Relaxed surfaces of PdBa2 (Fd-3m)

Miller indices refer to the conventional cell with roughly a = 13.1 Å. A slab's termination, or an adsorbate's site, needn't be the most stable one. Unless it was free, the lattice is the bulk crystal's, which may come from another functional.

A (111) slab (16 Ba and 8 Pd atoms), relaxed in r2SCAN with the first 12 atoms held:
24
Lattice="9.2236 0 0 -4.6118 7.9878 0 0 0 28.9257" pbc="T T F"
Pd 0 0 11.665
Pd 4.612 0 11.665
Pd -2.306 3.994 11.665
Ba 6.918 1.331 13.388
Ba 2.306 1.18 13.495
Ba -0.131 5.401 13.495
Ba 4.743 5.401 13.495
Pd -2.306 6.657 15.431
Ba -2.306 4.145 17.367
Ba -4.481 7.912 17.367
Ba -0.131 7.912 17.367
Ba 2.306 3.994 17.474
Pd 6.918 1.331 8.23
Ba -0.166 2.567 9.837
Ba 4.778 2.567 9.837
Ba 2.306 6.849 9.837
Ba -2.306 6.657 9.963
Pd 2.306 1.33 19.239
Pd -0.002 5.326 19.239
Pd 4.613 5.326 19.239
Ba 0.067 2.702 20.895
Ba 4.544 2.702 20.895
Ba 2.306 6.579 20.895
Ba -2.306 6.657 20.909

A (111) slab (32 Ba and 16 Pd atoms), relaxed in r2SCAN:
48
Lattice="9.2236 0 0 0 15.9757 0 0 0 30.862" pbc="T T F"
Pd 2.306 1.333 8.228
Ba 0.163 2.575 9.832
Ba 4.448 2.575 9.832
Ba 2.306 14.823 9.829
Ba 2.306 6.645 9.923
Ba 6.918 14.656 9.912
Ba 6.918 6.752 9.968
Ba 4.681 10.605 9.97
Ba 9.155 10.605 9.97
Pd 0.008 7.975 11.609
Pd 4.603 7.975 11.609
Pd 6.918 12.001 11.598
Pd 4.65 15.961 11.648
Pd 9.185 15.961 11.648
Pd 2.306 4.029 11.659
Ba 2.306 1.331 13.368
Ba 6.918 9.321 13.363
Ba 6.918 1.194 13.467
Ba 0.15 5.391 13.495
Ba 4.462 5.391 13.495
Ba 2.306 9.127 13.497
Ba 4.746 13.411 13.474
Ba 9.089 13.411 13.474
Pd 2.306 6.636 15.449
Pd 6.918 14.665 15.413
Ba 2.306 4.131 17.395
Ba 0.134 7.89 17.388
Ba 4.478 7.89 17.388
Ba 6.918 12.174 17.365
Ba 4.762 15.91 17.367
Ba 9.074 15.91 17.367
Ba 6.918 3.994 17.494
Ba 2.306 11.98 17.499
Pd 6.918 1.296 19.203
Pd 0.038 5.34 19.214
Pd 4.574 5.34 19.214
Pd 2.306 9.3 19.264
Pd 4.62 13.326 19.253
Pd 9.215 13.326 19.253
Ba 0.069 10.696 20.892
Ba 4.543 10.696 20.892
Ba 2.306 14.548 20.894
Ba 6.918 14.656 20.939
Ba 4.775 2.75 21.03
Ba 9.06 2.75 21.03
Ba 6.918 6.478 21.033
Ba 2.306 6.645 20.95
Pd 6.918 3.992 22.634

A (221) slab (40 Ba and 20 Pd atoms), relaxed in r2SCAN with the first 34 atoms held:
60
Lattice="9.2236 0 0 0 27.6707 0 0 0 29.8383" pbc="T T F"
Pd 2.306 3.843 12.248
Pd 2.306 17.678 12.248
Ba 4.743 24.684 12.217
Ba 9.092 24.684 12.217
Ba 4.743 10.673 12.279
Ba 9.092 10.673 12.279
Ba 6.918 0.637 13.242
Ba 2.306 0.812 13.18
Pd 0 7.686 13.335
Pd 4.612 7.686 13.335
Ba 2.306 14.735 13.428
Ba 6.918 14.56 13.49
Ba 0.131 4.699 14.391
Ba 4.481 4.699 14.391
Pd 6.918 11.529 14.422
Pd 6.918 25.365 14.422
Ba 0.131 18.36 14.453
Ba 4.481 18.36 14.453
Ba 2.306 8.324 15.416
Ba 6.918 8.499 15.354
Pd 0 15.373 15.509
Pd 4.612 15.373 15.509
Ba 6.918 22.421 15.602
Ba 2.306 22.247 15.664
Pd 2.306 5.38 16.596
Ba 4.743 12.386 16.565
Ba 9.092 12.386 16.565
Pd 2.306 19.216 16.596
Ba 4.743 26.046 16.627
Ba 9.092 26.046 16.627
Ba 2.306 16.185 17.528
Ba 6.918 16.01 17.59
Pd 0 23.059 17.683
Pd 4.612 23.059 17.683
Pd 2.306 2.058 8.2
Ba 2.306 26.997 9.129
Ba 6.918 26.904 9.189
Ba 0.178 2.947 10.081
Ba 4.434 2.947 10.081
Pd 6.918 24.221 10.228
Pd 6.918 9.939 10.422
Pd 0.007 27.666 11.177
Pd 4.605 27.666 11.177
Ba 2.306 6.858 11.342
Ba 6.918 7.115 11.263
Ba 6.918 2.297 17.933
Ba 2.306 2.496 17.851
Ba 0.07 20.068 18.582
Ba 4.542 20.068 18.582
Ba 0.091 6.057 18.718
Ba 4.521 6.057 18.718
Pd 6.918 26.904 18.83
Ba 2.306 23.821 19.637
Ba 6.918 23.894 19.674
Pd 0.001 3.163 19.97
Pd 4.611 3.163 19.97
Ba 4.687 0.135 20.819
Ba 9.148 0.135 20.819
Ba 2.306 3.819 21.908
Ba 6.918 3.877 21.892

A (331) slab (32 Ba and 16 Pd atoms), relaxed in r2SCAN with the first 24 atoms held:
48
Lattice="9.2236 0 0 4.6118 20.1023 0 0 0 29.9081" pbc="T T F"
Pd 2.306 3.703 12.389
Ba 6.918 0.409 13.031
Ba 2.306 0.589 12.988
Ba 4.743 10.49 13.158
Ba 9.092 10.49 13.158
Pd 4.612 7.406 13.885
Pd 9.224 7.406 13.885
Pd 11.529 17.457 13.885
Ba 4.481 4.322 14.612
Ba 9.355 4.322 14.612
Ba 11.529 14.404 14.74
Ba 6.918 14.223 14.782
Pd 6.918 11.109 15.381
Ba 2.306 7.815 16.023
Ba 6.918 7.995 15.98
Ba 4.481 17.896 16.151
Ba 9.355 17.896 16.151
Pd 2.306 4.761 16.878
Pd 4.612 14.812 16.878
Pd 9.224 14.812 16.878
Ba 4.743 11.728 17.604
Ba 9.092 11.728 17.604
Ba 2.306 1.707 17.732
Ba 6.918 1.527 17.775
Pd 2.306 2.369 8.196
Ba 6.918 19.634 8.812
Ba 11.529 19.649 8.834
Ba 4.438 3.027 10.148
Ba 9.398 3.027 10.148
Pd 9.261 20.014 10.883
Pd 13.797 20.014 10.883
Pd 6.918 9.939 11.235
Ba 4.516 17.033 11.726
Ba 9.321 17.032 11.725
Ba 2.306 6.792 11.807
Ba 6.917 7.047 11.765
Pd 11.529 18.505 18.427
Ba 6.918 15.392 18.9
Ba 11.529 15.421 18.939
Ba 4.43 5.248 19.173
Ba 9.403 5.247 19.172
Pd 4.65 2.108 19.898
Pd 9.185 2.107 19.899
Ba 4.527 19.173 20.489
Ba 9.307 19.173 20.489
Pd 2.304 5.5 21.229
Ba 2.306 2.685 21.926
Ba 6.917 2.703 21.896

A (100) slab (16 Ba and 8 Pd atoms), relaxed in r2SCAN:
24
Lattice="9.2236 0 0 0 9.2236 0 0 0 25.7686" pbc="T T F"
Ba 0.208 0 7.996
Ba 4.404 0 7.996
Pd 2.306 2.26 8.149
Ba 0.178 4.612 8.111
Ba 4.433 4.612 8.111
Pd 2.306 6.963 8.149
Ba 2.306 2.437 11.238
Pd 4.615 4.612 11.244
Pd 9.22 4.612 11.244
Ba 2.306 6.787 11.238
Ba 6.918 2.434 11.336
Ba 6.918 6.79 11.336
Ba 4.74 4.612 14.433
Ba 9.096 4.612 14.433
Ba 4.743 0 14.531
Ba 9.092 0 14.531
Pd 6.918 2.309 14.524
Pd 6.918 6.915 14.524
Pd 0.046 0 17.619
Pd 4.566 0 17.619
Ba 6.918 2.127 17.658
Ba 6.918 7.096 17.658
Ba 2.306 2.098 17.772
Ba 2.306 7.126 17.772
